Relaxed structures from a DFT study of Fe on In's site at the coherent twin boundary on (111) in InAs (F-43m)

They can include metastable forms and reference structures, such as a clean host or a free molecule. Learned potentials proposed many of the starting structures, and made any amorphous part.

A guest at one site (As120FeIn119, net moment 5 μB), relaxed in r2SCAN:
240
Lattice="12.9594 -7.4821 0 0 14.9643 0 0 0 35.287" pbc="T T T"
As 0.001 0 2.45
As 6.48 -3.741 2.634
As 10.802 -3.747 2.63
As 4.314 0.002 2.631
As 8.64 0 2.634
As 2.158 3.735 2.631
As 6.481 3.742 2.634
As 10.804 3.746 2.631
As 0.001 7.482 2.634
As 4.32 7.482 2.634
As 8.647 7.484 2.63
As 2.156 11.229 2.63
In 8.642 -4.988 3.512
In 10.802 -1.251 3.509
In 2.13 -1.229 3.476
In 6.476 -1.246 3.509
In 0.001 2.459 3.476
In 4.32 2.494 3.512
In 8.644 2.498 3.509
In 2.16 6.231 3.509
In 6.485 6.237 3.509
In 10.831 6.254 3.476
In 0.001 9.978 3.512
In 4.318 9.98 3.509
As 2.149 -1.24 6.129
As 0.001 2.48 6.129
As 10.812 6.242 6.129
As 8.641 -4.988 6.156
As 6.479 -1.244 6.154
As 10.799 -1.249 6.154
As 4.321 2.494 6.156
As 8.644 2.495 6.154
As 2.162 6.233 6.154
As 6.482 6.238 6.154
As 0.001 9.976 6.156
As 4.318 9.977 6.154
In 10.803 -6.236 7.037
In 4.311 -2.488 7.025
In 8.638 -2.494 7.042
In 2.159 1.246 7.037
In 10.803 1.246 7.042
In 6.482 1.25 7.042
In 0.001 4.977 7.025
In 4.324 4.988 7.042
In 8.651 4.994 7.025
In 2.159 8.728 7.042
In 6.48 8.732 7.042
In 0.001 12.473 7.037
As 10.801 -6.236 9.693
As 4.316 -2.492 9.684
As 8.639 -2.494 9.696
As 2.16 1.247 9.693
As 6.481 1.248 9.696
As 10.801 1.245 9.696
As 0.001 4.983 9.685
As 4.322 4.988 9.696
As 8.645 4.99 9.684
As 2.16 8.727 9.696
As 6.479 8.73 9.696
As 0.001 12.471 9.693
In 8.64 -4.989 10.576
In 10.802 -1.251 10.574
In 2.159 -1.247 10.577
In 6.476 -1.248 10.574
In 0 2.493 10.577
In 4.32 2.493 10.576
In 8.642 2.497 10.574
In 2.158 6.231 10.574
In 6.484 6.235 10.574
In 10.8 6.235 10.577
In 0 9.976 10.576
In 4.318 9.979 10.574
As 8.641 -4.988 13.222
As 2.161 -1.247 13.223
As 6.479 -1.248 13.22
As 10.801 -1.248 13.22
As 0.001 2.494 13.223
As 4.32 2.494 13.222
As 8.64 2.496 13.22
As 2.159 6.234 13.22
As 6.482 6.234 13.22
As 10.8 6.235 13.223
As 0.001 9.977 13.222
As 4.32 9.978 13.22
In 6.48 -3.742 14.105
In 10.8 -3.741 14.105
In 0 0 14.105
In 4.32 0 14.105
In 8.64 0 14.101
In 2.16 3.741 14.106
In 6.48 3.741 14.105
In 10.8 3.741 14.106
In 0 7.482 14.105
In 4.32 7.482 14.101
In 8.64 7.482 14.106
In 2.16 11.223 14.105
As 8.64 0 16.749
As 4.32 7.482 16.749
As 6.48 -3.741 16.752
As 10.8 -3.741 16.752
As 0 0 16.752
As 4.32 0 16.752
As 2.16 3.741 16.752
As 6.48 3.741 16.752
As 10.8 3.741 16.752
As 0 7.482 16.752
As 8.64 7.482 16.752
As 2.16 11.223 16.752
In 10.8 -6.235 17.635
In 4.32 -2.494 17.635
In 8.64 -2.493 17.635
In 2.16 1.247 17.635
In 6.48 1.246 17.635
In 10.799 1.246 17.635
In 0 4.988 17.635
In 4.32 4.989 17.635
In 8.639 4.988 17.635
In 2.161 8.728 17.635
In 6.479 8.728 17.635
In 0 12.47 17.635
As 10.8 -6.235 20.282
As 4.32 -2.494 20.282
As 8.64 -2.493 20.283
As 2.16 1.247 20.282
As 6.48 1.246 20.282
As 10.799 1.247 20.283
As 0 4.988 20.282
As 4.319 4.989 20.283
As 8.639 4.988 20.282
As 2.161 8.729 20.283
As 6.479 8.728 20.283
As 0 12.47 20.282
In 8.639 -4.988 21.164
In 2.16 -1.247 21.164
In 6.479 -1.248 21.166
In 10.8 -1.247 21.167
In 0 2.494 21.165
In 4.319 2.494 21.164
In 8.639 2.495 21.167
In 2.159 6.235 21.167
In 6.48 6.234 21.167
In 10.799 6.235 21.164
In 0 9.976 21.164
In 4.32 9.977 21.166
As 8.64 -4.989 23.809
As 2.16 -1.247 23.81
As 6.479 -1.249 23.813
As 10.801 -1.247 23.813
As 0 2.494 23.81
As 4.318 2.493 23.809
As 8.638 2.495 23.813
As 2.158 6.235 23.813
As 6.48 6.233 23.813
As 10.799 6.235 23.81
As 0 9.977 23.809
As 4.321 9.977 23.813
In 6.483 -3.744 24.703
In 10.799 -3.742 24.7
In -0.001 0 24.697
In 4.318 0 24.7
In 8.639 0 24.696
In 2.159 3.74 24.7
In 6.475 3.739 24.704
In 10.799 3.741 24.7
In -0.001 7.486 24.704
In 4.319 7.482 24.696
In 8.639 7.482 24.7
In 2.159 11.223 24.7
As 6.489 -3.746 27.36
As 10.801 -3.74 27.356
As 0 0 27.352
As 4.319 -0.002 27.356
As 8.639 0 27.351
As 2.158 3.742 27.356
As 6.47 3.736 27.36
As 10.798 3.742 27.356
As 0 7.493 27.36
As 4.32 7.482 27.351
As 8.64 7.48 27.356
As 2.161 11.225 27.356
In 8.651 -4.994 28.249
In 2.158 -1.246 28.238
In 6.482 -1.249 28.234
In 10.801 -1.244 28.234
In 0 2.492 28.238
In 4.309 2.488 28.249
In 8.637 2.493 28.234
In 2.159 6.238 28.234
In 6.478 6.233 28.234
In 10.801 6.236 28.238
In 0 9.989 28.249
In 4.323 9.976 28.234
As 8.658 -4.999 30.899
As 2.158 -1.246 30.883
As 6.482 -1.25 30.877
As 10.8 -1.243 30.878
As 0 2.492 30.883
As 4.301 2.483 30.9
As 8.635 2.493 30.878
As 2.158 6.239 30.878
As 6.477 6.232 30.878
As 10.801 6.236 30.883
As 0 9.997 30.9
As 4.323 9.975 30.877
In 10.82 -6.247 31.802
In 4.319 -2.494 31.756
In 8.643 -2.496 31.758
In 2.14 1.235 31.802
In 6.476 1.245 31.759
In 10.8 1.251 31.758
In 0 4.987 31.756
In 4.316 4.986 31.758
In 8.64 4.988 31.756
In 2.16 8.733 31.758
In 6.484 8.727 31.758
In 0 12.494 31.802
As 4.317 -2.493 34.399
As 8.657 -2.508 34.403
As 6.459 1.239 34.403
As 10.804 1.269 34.403
As 0 4.985 34.399
As 4.303 4.974 34.403
As 8.642 4.989 34.399
As 6.501 8.722 34.403
As 2.156 8.751 34.403
As 10.947 -6.32 34.461
As 2.013 1.162 34.461
As 0 12.641 34.461
In 10.818 -3.784 35.272
In 6.482 -3.742 35.276
Fe 0 0 35.276
In 4.273 0.006 35.272
In 8.64 0 35.277
In 2.142 3.698 35.273
In 6.478 3.74 35.276
In 10.828 3.779 35.273
In 0 7.484 35.276
In 4.32 7.482 35.277
In 8.686 7.488 35.272
In 2.131 11.261 35.272
